Relaxed structures from a DFT study of W on Al's site at the antiphase boundary on (110) in IrAl (Pm-3m)

They can include metastable forms and reference structures, such as a clean host or a free molecule. Learned potentials proposed many of the starting structures, and made any amorphous part.

A guest at one site (Al65Ir66W), relaxed in r2SCAN:
132
Lattice="0 8.4674 0 -8.9811 0 0 -1.4968 0.7234 23.4705" pbc="T T T"
Ir -8.978 1.726 0.926
Ir -5.985 1.726 0.925
Ir -2.99 1.725 0.925
Al -7.481 3.842 0.934
Al -4.488 3.842 0.934
Al -1.494 3.842 0.934
Ir -8.978 5.96 0.927
Ir -5.985 5.96 0.925
Ir -2.991 5.959 0.926
Al -7.481 8.076 0.934
Al -4.488 8.076 0.933
Al -1.494 8.076 0.934
Al -4.488 1.714 3.049
Ir -8.979 3.833 3.035
Ir -5.985 3.831 3.031
Ir -2.991 3.831 3.031
Ir -8.979 8.063 3.034
Ir -5.985 8.065 3.029
Ir -2.991 8.065 3.029
Al -7.482 1.714 3.052
Al -1.494 1.714 3.053
Al -7.482 5.947 3.054
Al -4.488 5.947 3.052
Al -1.495 5.947 3.054
Ir -8.979 1.7 5.137
Ir -5.984 1.701 5.133
Ir -2.993 1.7 5.133
Ir -8.979 5.933 5.147
Ir -5.986 5.933 5.136
Ir -2.991 5.933 5.136
Al -7.483 3.816 5.174
Al -4.488 3.818 5.171
Al -1.494 3.816 5.174
Al -4.488 8.049 5.163
Al -7.481 8.05 5.169
Al -1.496 8.05 5.169
Ir -8.98 3.775 7.247
Ir -5.986 3.799 7.235
Ir -2.992 3.799 7.235
Ir -8.979 8.044 7.237
Ir -5.981 8.028 7.227
Ir -2.996 8.028 7.227
Al -7.467 1.684 7.302
Al -4.488 1.686 7.299
Al -1.51 1.684 7.3
Al -7.483 5.912 7.307
Al -4.489 5.914 7.309
Al -1.495 5.911 7.306
Ir -5.972 1.578 9.345
Ir -3.002 1.578 9.344
Ir -8.98 5.806 9.345
Ir -8.982 1.574 9.374
Al -7.467 3.738 9.437
Al -4.489 3.729 9.437
Al -1.509 3.739 9.438
Ir -5.985 5.811 9.358
Ir -2.992 5.811 9.356
Al -7.443 7.944 9.388
Al -1.534 7.943 9.389
Al -4.488 7.959 9.438
W -8.976 0.424 11.625
Al -5.949 0.465 11.639
Al -3.021 0.466 11.64
Al -8.975 4.683 11.642
Al -5.959 4.687 11.645
Al -3.012 4.688 11.645
Ir -7.479 2.59 11.753
Ir -4.486 2.621 11.753
Ir -1.489 2.591 11.752
Ir -4.484 6.849 11.758
Ir -1.494 6.85 11.76
Ir -7.473 6.851 11.759
Al -8.975 2.528 13.816
Al -5.972 2.512 13.802
Al -2.999 2.511 13.801
Ir -7.468 4.632 13.846
Ir -1.502 4.63 13.846
Al -8.975 6.719 13.825
Al -5.97 6.74 13.808
Al -3.001 6.739 13.808
Ir -4.485 4.627 13.874
Ir -7.482 8.863 13.861
Ir -4.486 8.863 13.877
Ir -1.488 8.864 13.861
Al -8.976 4.61 15.924
Al -5.985 4.609 15.932
Al -2.986 4.609 15.932
Al -8.976 8.842 15.94
Al -5.974 8.842 15.949
Al -2.997 8.842 15.949
Ir -7.477 2.491 15.96
Ir -4.485 2.493 15.972
Ir -1.494 2.491 15.96
Ir -7.475 6.728 15.966
Ir -4.485 6.723 15.974
Ir -1.496 6.728 15.966
Al -8.977 2.48 18.051
Al -5.983 2.481 18.056
Al -2.988 2.481 18.056
Ir -7.481 4.596 18.067
Ir -4.486 4.595 18.072
Ir -1.491 4.596 18.067
Al -8.977 6.712 18.053
Al -5.983 6.712 18.058
Al -2.989 6.711 18.058
Ir -7.48 8.831 18.073
Ir -4.486 8.83 18.078
Ir -1.492 8.831 18.073
Ir -7.481 2.47 20.177
Ir -4.487 2.469 20.179
Ir -1.492 2.47 20.178
Al -8.977 4.586 20.171
Al -5.983 4.586 20.172
Al -2.99 4.586 20.172
Ir -7.481 6.702 20.178
Ir -4.487 6.702 20.179
Ir -1.492 6.702 20.178
Al -8.977 8.82 20.174
Al -5.984 8.82 20.175
Al -2.989 8.82 20.175
Al -8.977 2.46 22.288
Al -5.984 2.46 22.288
Al -2.99 2.459 22.288
Ir -7.481 4.576 22.287
Ir -4.487 4.576 22.287
Ir -1.493 4.577 22.287
Al -8.978 6.692 22.289
Al -5.984 6.692 22.289
Al -2.99 6.692 22.289
Ir -7.481 8.81 22.287
Ir -4.487 8.809 22.288
Ir -1.493 8.81 22.288

A guest at one site (Al65Ir66W), relaxed in r2SCAN:
132
Lattice="0 8.4674 0 -8.9811 0 0 -1.4968 0.7234 23.4705" pbc="T T T"
Ir -8.978 1.728 0.929
Ir -5.985 1.727 0.928
Ir -2.991 1.727 0.928
Al -7.481 3.844 0.937
Al -4.487 3.844 0.937
Al -1.494 3.844 0.937
Ir -8.978 5.961 0.928
Ir -5.984 5.961 0.928
Ir -2.991 5.961 0.928
Al -7.481 8.077 0.938
Al -4.487 8.078 0.938
Al -1.494 8.077 0.938
Ir -8.978 3.837 3.033
Ir -5.985 3.836 3.031
Ir -2.991 3.836 3.032
Ir -8.978 8.07 3.033
Ir -5.985 8.07 3.032
Ir -2.991 8.07 3.033
Al -7.481 1.719 3.056
Al -4.488 1.719 3.055
Al -1.494 1.719 3.056
Al -7.482 5.953 3.055
Al -4.488 5.953 3.054
Al -1.494 5.953 3.056
Ir -8.978 1.708 5.138
Ir -5.985 1.709 5.135
Ir -2.991 1.709 5.136
Ir -8.978 5.943 5.14
Ir -5.985 5.942 5.135
Ir -2.991 5.943 5.135
Al -7.482 3.825 5.173
Al -4.488 3.826 5.169
Al -1.494 3.825 5.173
Al -7.482 8.059 5.175
Al -4.488 8.059 5.172
Al -1.494 8.059 5.175
Ir -8.979 3.805 7.236
Ir -5.984 3.808 7.229
Ir -2.992 3.808 7.229
Ir -8.979 8.041 7.24
Ir -5.984 8.041 7.231
Ir -2.991 8.042 7.232
Al -7.48 1.692 7.308
Al -4.488 1.696 7.303
Al -1.496 1.692 7.308
Al -7.481 5.928 7.309
Al -4.487 5.929 7.302
Al -1.495 5.928 7.308
Ir -5.987 1.592 9.349
Ir -2.991 1.591 9.349
Ir -5.979 5.823 9.347
Ir -2.994 5.823 9.348
Ir -8.98 1.588 9.356
Al -7.472 3.746 9.416
Al -4.488 3.736 9.43
Al -1.503 3.746 9.416
Ir -8.98 5.82 9.356
Al -7.472 7.968 9.433
Al -4.488 7.974 9.424
Al -1.504 7.969 9.433
Al -8.976 0.41 11.599
Al -5.966 0.443 11.621
Al -3.006 0.443 11.622
Al -8.975 4.712 11.621
Al -5.964 4.703 11.626
Al -3.007 4.703 11.627
Ir -7.435 2.607 11.728
Ir -1.529 2.607 11.726
Ir -4.487 6.849 11.739
Ir -4.486 2.614 11.751
Ir -7.465 6.844 11.763
Ir -1.503 6.844 11.76
W -8.976 2.495 13.719
Al -5.944 2.492 13.806
Al -3.027 2.492 13.804
Al -8.976 6.725 13.787
Al -5.958 6.73 13.792
Al -3.014 6.729 13.789
Ir -7.464 4.616 13.863
Ir -4.486 4.625 13.871
Ir -1.509 4.617 13.862
Ir -4.486 8.842 13.871
Ir -1.495 8.849 13.862
Ir -7.477 8.85 13.863
Al -8.977 4.607 15.947
Al -5.976 4.601 15.946
Al -2.997 4.601 15.946
Al -5.976 8.825 15.944
Al -2.996 8.825 15.944
Ir -7.471 2.478 15.967
Ir -4.486 2.48 15.983
Ir -1.501 2.478 15.966
Ir -7.474 6.714 15.956
Ir -4.486 6.713 15.975
Ir -1.498 6.713 15.955
Al -8.977 8.817 15.953
Al -8.978 2.471 18.063
Al -5.979 2.47 18.074
Al -2.993 2.47 18.073
Ir -7.479 4.587 18.074
Ir -4.486 4.588 18.08
Ir -1.493 4.587 18.073
Al -8.977 6.704 18.054
Al -5.986 6.704 18.059
Al -2.987 6.704 18.06
Ir -7.479 8.822 18.074
Ir -4.486 8.818 18.08
Ir -1.494 8.822 18.074
Ir -7.481 2.463 20.184
Ir -4.487 2.463 20.186
Ir -1.493 2.463 20.183
Al -8.978 4.581 20.177
Al -5.984 4.582 20.18
Al -2.989 4.581 20.18
Ir -7.482 6.697 20.179
Ir -4.487 6.696 20.181
Ir -1.492 6.697 20.179
Al -8.978 8.814 20.177
Al -5.984 8.813 20.18
Al -2.989 8.813 20.18
Al -8.978 2.457 22.295
Al -5.984 2.457 22.295
Al -2.99 2.457 22.295
Ir -7.481 4.575 22.29
Ir -4.487 4.574 22.291
Ir -1.493 4.575 22.29
Al -8.978 6.691 22.292
Al -5.984 6.691 22.292
Al -2.99 6.691 22.292
Ir -7.481 8.808 22.29
Ir -4.487 8.807 22.291
Ir -1.493 8.808 22.291

A guest at one site (Al65Ir66W), relaxed in r2SCAN:
132
Lattice="0 8.4674 0 -8.9811 0 0 -1.4968 0.7234 23.4705" pbc="T T T"
Ir -8.978 1.729 0.932
Ir -5.984 1.728 0.932
Ir -2.991 1.728 0.933
Al -7.481 3.844 0.941
Al -4.487 3.844 0.942
Al -1.494 3.844 0.942
Ir -8.978 5.962 0.933
Ir -5.984 5.962 0.933
Ir -2.991 5.961 0.933
Al -7.481 8.078 0.944
Al -4.488 8.078 0.945
Al -1.493 8.078 0.945
Ir -8.978 3.84 3.036
Ir -5.985 3.84 3.036
Ir -2.991 3.84 3.036
Ir -8.978 8.074 3.037
Ir -5.985 8.073 3.036
Ir -2.991 8.073 3.037
Al -7.481 1.723 3.059
Al -4.488 1.723 3.059
Al -1.494 1.723 3.059
Al -7.481 5.955 3.06
Al -4.488 5.955 3.06
Al -1.494 5.955 3.06
Ir -8.978 1.715 5.14
Ir -5.985 1.714 5.138
Ir -2.991 1.714 5.139
Ir -8.978 5.948 5.141
Ir -5.985 5.947 5.14
Ir -2.991 5.947 5.14
Al -7.482 3.831 5.178
Al -4.488 3.831 5.178
Al -1.494 3.831 5.178
Al -7.482 8.063 5.177
Al -4.488 8.063 5.176
Al -1.494 8.063 5.177
Ir -8.979 3.815 7.238
Ir -5.986 3.814 7.235
Ir -2.99 3.814 7.236
Ir -8.979 8.046 7.236
Ir -5.986 8.046 7.233
Ir -2.991 8.047 7.233
Al -7.482 1.702 7.307
Al -4.488 1.702 7.303
Al -1.494 1.702 7.308
Al -7.483 5.934 7.312
Al -4.487 5.934 7.311
Al -1.493 5.934 7.313
Ir -8.979 1.592 9.35
Ir -5.982 1.593 9.343
Ir -2.993 1.594 9.345
Al -7.481 3.741 9.44
Al -4.488 3.746 9.432
Al -1.494 3.743 9.44
Ir -8.978 5.824 9.363
Ir -5.988 5.822 9.354
Ir -2.988 5.824 9.355
Al -7.479 7.979 9.429
Al -4.488 7.973 9.422
Al -1.496 7.979 9.43
Al -8.976 0.455 11.615
Al -5.967 0.459 11.607
Al -3.005 0.458 11.608
Al -8.977 4.687 11.639
Al -5.987 4.689 11.634
Al -2.985 4.69 11.635
Ir -7.476 2.611 11.739
Ir -4.486 2.615 11.726
Ir -1.496 2.611 11.738
Ir -4.486 6.846 11.727
Ir -7.469 6.858 11.735
Ir -1.5 6.858 11.735
Al -8.976 6.694 13.746
Al -8.976 2.524 13.752
Al -5.968 2.501 13.765
Al -3.003 2.501 13.764
Al -5.967 6.715 13.767
Al -3.005 6.715 13.766
Ir -4.485 8.847 13.849
Ir -1.51 8.842 13.85
Ir -7.469 4.616 13.871
Ir -4.485 4.615 13.852
Ir -1.501 4.616 13.87
Ir -7.46 8.843 13.851
Al -8.977 4.588 15.925
Al -5.961 4.592 15.925
Al -3.011 4.592 15.925
W -8.976 8.826 15.902
Al -5.944 8.825 15.93
Al -3.028 8.825 15.93
Ir -7.464 2.475 15.961
Ir -4.486 2.483 15.964
Ir -1.509 2.475 15.959
Ir -7.471 6.705 15.963
Ir -4.486 6.701 15.965
Ir -1.501 6.705 15.962
Al -8.977 2.482 18.075
Al -5.973 2.469 18.067
Al -3 2.469 18.067
Ir -7.474 4.58 18.064
Ir -4.487 4.581 18.08
Ir -1.499 4.58 18.064
Al -8.977 6.677 18.079
Al -5.974 6.692 18.067
Al -2.999 6.692 18.067
Ir -7.471 8.812 18.078
Ir -4.486 8.814 18.086
Ir -1.501 8.811 18.077
Ir -7.478 2.457 20.183
Ir -4.487 2.461 20.188
Ir -1.495 2.457 20.182
Al -8.977 4.575 20.178
Al -5.986 4.575 20.182
Al -2.987 4.575 20.182
Ir -7.478 6.693 20.185
Ir -4.487 6.689 20.189
Ir -1.496 6.693 20.185
Al -8.977 8.808 20.192
Al -5.975 8.809 20.199
Al -2.998 8.809 20.198
Al -8.978 2.455 22.297
Al -5.984 2.456 22.3
Al -2.99 2.456 22.3
Ir -7.482 4.572 22.292
Ir -4.487 4.571 22.294
Ir -1.492 4.572 22.292
Al -8.978 6.688 22.297
Al -5.984 6.687 22.301
Al -2.99 6.687 22.301
Ir -7.481 8.805 22.297
Ir -4.487 8.805 22.299
Ir -1.493 8.806 22.297

A guest at one site (Al65Ir66W), relaxed in r2SCAN:
132
Lattice="0 8.4674 0 -8.9811 0 0 -1.4968 0.7234 23.4705" pbc="T T T"
Ir -8.98 1.724 0.936
Ir -5.982 1.724 0.937
Ir -2.99 1.73 0.942
Al -7.481 3.843 0.946
Al -4.49 3.843 0.95
Al -1.491 3.843 0.949
Ir -8.981 5.962 0.939
Ir -5.981 5.963 0.939
Ir -2.99 5.957 0.943
Al -7.481 8.076 0.961
Al -4.478 8.077 0.967
Al -1.502 8.077 0.966
Ir -8.977 3.839 3.041
Ir -5.986 3.839 3.041
Ir -2.991 3.839 3.044
Ir -8.979 8.073 3.048
Ir -5.984 8.073 3.048
Ir -2.991 8.073 3.049
Al -7.482 1.722 3.067
Al -4.488 1.723 3.071
Al -1.493 1.723 3.071
Al -7.482 5.955 3.068
Al -4.488 5.954 3.071
Al -1.494 5.954 3.071
Ir -8.979 1.715 5.148
Ir -5.985 1.715 5.148
Ir -2.991 1.714 5.149
Ir -8.978 5.948 5.148
Ir -5.985 5.947 5.148
Ir -2.991 5.948 5.149
Al -7.482 3.83 5.186
Al -4.488 3.83 5.187
Al -1.495 3.83 5.187
Al -7.482 8.064 5.189
Al -4.489 8.064 5.19
Al -1.494 8.064 5.19
Ir -8.979 3.814 7.244
Ir -5.986 3.814 7.244
Ir -2.992 3.814 7.244
Ir -8.979 8.048 7.245
Ir -5.985 8.047 7.245
Ir -2.991 8.048 7.245
Al -7.482 1.702 7.319
Al -4.488 1.702 7.319
Al -1.494 1.702 7.319
Al -7.482 5.935 7.319
Al -4.488 5.935 7.319
Al -1.494 5.935 7.319
Ir -8.978 1.587 9.362
Ir -5.985 1.588 9.36
Ir -2.99 1.588 9.361
Al -7.482 3.743 9.446
Al -4.488 3.743 9.445
Al -1.494 3.743 9.446
Ir -8.978 5.821 9.361
Ir -5.985 5.821 9.361
Ir -2.99 5.821 9.361
Al -7.481 7.976 9.445
Al -4.488 7.976 9.444
Al -1.494 7.976 9.446
Al -8.977 0.453 11.643
Al -5.984 0.453 11.64
Al -2.989 0.453 11.641
Al -8.977 4.688 11.647
Al -5.982 4.687 11.645
Al -2.991 4.687 11.645
Ir -7.481 2.611 11.734
Ir -4.486 2.609 11.732
Ir -1.493 2.612 11.734
Ir -7.48 6.843 11.733
Ir -4.487 6.843 11.73
Ir -1.492 6.843 11.733
Al -8.977 2.494 13.774
Al -5.983 2.495 13.77
Al -2.989 2.495 13.771
Al -8.976 6.726 13.774
Al -5.983 6.724 13.77
Al -2.989 6.724 13.77
Ir -7.479 8.849 13.847
Ir -4.486 8.848 13.842
Ir -1.493 8.849 13.846
Ir -7.48 4.615 13.855
Ir -4.485 4.614 13.851
Ir -1.491 4.615 13.855
Ir -4.486 2.481 15.944
Al -8.976 4.596 15.91
Al -5.985 4.595 15.907
Al -2.987 4.596 15.907
Ir -4.486 6.708 15.945
Al -8.976 8.83 15.893
Al -5.971 8.83 15.889
Al -3.001 8.829 15.887
Ir -7.477 2.475 15.951
Ir -1.495 2.475 15.95
Ir -7.476 6.715 15.951
Ir -1.496 6.716 15.951
Al -8.976 2.493 18.015
Al -5.97 2.474 18.026
Al -3.002 2.474 18.026
Al -8.976 6.676 18.016
Al -5.97 6.693 18.028
Al -3.002 6.693 18.027
Ir -4.486 8.817 18.049
Ir -7.473 4.585 18.068
Ir -4.486 4.583 18.054
Ir -1.499 4.585 18.066
Ir -7.466 8.817 18.052
Ir -1.506 8.816 18.051
Ir -7.462 2.464 20.172
Ir -4.487 2.468 20.174
Ir -1.511 2.463 20.169
Al -8.977 4.575 20.169
Al -5.964 4.576 20.168
Al -3.009 4.576 20.169
Ir -7.464 6.687 20.178
Ir -4.486 6.684 20.175
Ir -1.508 6.687 20.176
W -8.977 8.81 20.162
Al -5.946 8.809 20.169
Al -3.027 8.809 20.169
Al -8.978 2.474 22.313
Al -5.972 2.459 22.305
Al -3.001 2.459 22.305
Ir -7.474 4.569 22.288
Ir -4.487 4.57 22.3
Ir -1.5 4.569 22.287
Al -8.978 6.663 22.317
Al -5.972 6.68 22.307
Al -3.001 6.68 22.306
Ir -7.469 8.801 22.299
Ir -4.486 8.804 22.305
Ir -1.504 8.801 22.299

A guest at one site (Al65Ir66W), relaxed in r2SCAN:
132
Lattice="0 8.4674 0 -8.9811 0 0 -1.4968 0.7234 23.4705" pbc="T T T"
Ir -8.989 1.726 0.942
Ir -5.972 1.726 0.942
Ir -2.99 1.728 0.946
Ir -8.984 5.96 0.928
Ir -5.978 5.96 0.93
Ir -2.991 5.962 0.941
Al -7.481 3.867 0.962
Al -4.476 3.851 0.952
Al -1.505 3.851 0.952
Al -7.481 8.053 0.965
Al -4.475 8.071 0.954
Al -1.505 8.071 0.954
Ir -8.981 3.836 3.044
Ir -5.982 3.836 3.045
Ir -2.991 3.843 3.05
Ir -8.981 8.075 3.046
Ir -5.982 8.076 3.046
Al -7.482 1.721 3.085
Al -4.478 1.722 3.089
Al -1.504 1.722 3.088
Al -7.481 5.955 3.068
Al -4.49 5.955 3.071
Al -1.492 5.955 3.071
Ir -2.991 8.07 3.051
Ir -8.977 5.947 5.148
Ir -5.986 5.947 5.148
Ir -8.979 1.714 5.156
Ir -5.984 1.714 5.156
Ir -2.991 1.714 5.158
Al -7.482 3.83 5.191
Al -4.488 3.832 5.194
Al -1.494 3.832 5.194
Ir -2.991 5.948 5.15
Al -7.482 8.063 5.191
Al -4.488 8.062 5.195
Al -1.494 8.062 5.195
Ir -8.979 3.813 7.248
Ir -5.985 3.813 7.248
Ir -2.991 3.813 7.249
Ir -8.979 8.046 7.248
Ir -5.986 8.045 7.248
Ir -2.991 8.046 7.249
Al -7.482 1.701 7.327
Al -4.488 1.701 7.327
Al -1.494 1.7 7.328
Al -7.482 5.934 7.323
Al -4.487 5.934 7.324
Al -1.494 5.934 7.323
Ir -8.977 1.584 9.367
Ir -5.984 1.584 9.366
Ir -2.991 1.584 9.367
Ir -8.979 5.818 9.364
Ir -5.985 5.819 9.365
Ir -2.989 5.819 9.365
Al -7.481 3.741 9.45
Al -4.488 3.742 9.45
Al -1.494 3.741 9.451
Al -7.481 7.973 9.452
Al -4.488 7.973 9.452
Al -1.494 7.974 9.452
Al -5.983 4.684 11.65
Al -2.989 4.685 11.65
Al -8.977 0.449 11.652
Al -5.983 0.45 11.651
Al -2.99 0.449 11.651
Ir -7.481 2.606 11.734
Ir -4.486 2.606 11.734
Ir -1.493 2.607 11.736
Al -8.977 4.685 11.65
Ir -7.479 6.84 11.738
Ir -4.488 6.839 11.737
Ir -1.492 6.839 11.737
Al -8.976 2.49 13.775
Al -5.983 2.49 13.773
Al -2.989 2.49 13.775
Al -8.977 6.724 13.779
Al -5.983 6.724 13.779
Al -2.99 6.724 13.778
Ir -7.48 4.612 13.853
Ir -4.486 4.612 13.852
Ir -1.491 4.613 13.853
Ir -7.48 8.845 13.853
Ir -4.486 8.845 13.852
Ir -1.492 8.845 13.853
Ir -7.479 2.477 15.946
Ir -4.486 2.476 15.944
Ir -1.493 2.477 15.946
Al -8.976 4.595 15.911
Al -5.983 4.596 15.907
Al -2.989 4.596 15.907
Al -8.976 8.828 15.911
Al -5.983 8.826 15.907
Al -2.989 8.826 15.907
Ir -7.481 6.711 15.953
Ir -4.486 6.71 15.951
Ir -1.491 6.711 15.953
Al -8.976 2.47 18.017
Al -5.973 2.469 18.013
Al -3 2.469 18.012
Al -8.977 6.703 18.033
Al -5.986 6.702 18.03
Al -2.987 6.702 18.03
Ir -7.477 4.583 18.056
Ir -4.486 4.588 18.051
Ir -1.495 4.582 18.056
Ir -7.477 8.822 18.057
Ir -4.486 8.815 18.052
Ir -1.495 8.822 18.057
Al -8.977 4.605 20.136
Al -5.972 4.587 20.147
Al -3.002 4.587 20.147
Al -8.977 8.791 20.14
Al -5.972 8.807 20.149
Al -3.001 8.807 20.149
Ir -7.469 2.464 20.16
Ir -4.487 2.462 20.156
Ir -1.505 2.464 20.159
Ir -7.474 6.698 20.173
Ir -4.486 6.696 20.161
Ir -1.499 6.697 20.172
W -8.977 2.457 22.286
Al -5.947 2.457 22.286
Al -3.026 2.457 22.286
Ir -7.464 4.58 22.283
Ir -4.487 4.583 22.285
Ir -1.511 4.58 22.281
Al -8.977 6.691 22.286
Al -5.964 6.691 22.286
Al -3.009 6.691 22.286
Ir -7.463 8.802 22.291
Ir -4.487 8.799 22.287
Ir -1.51 8.801 22.289
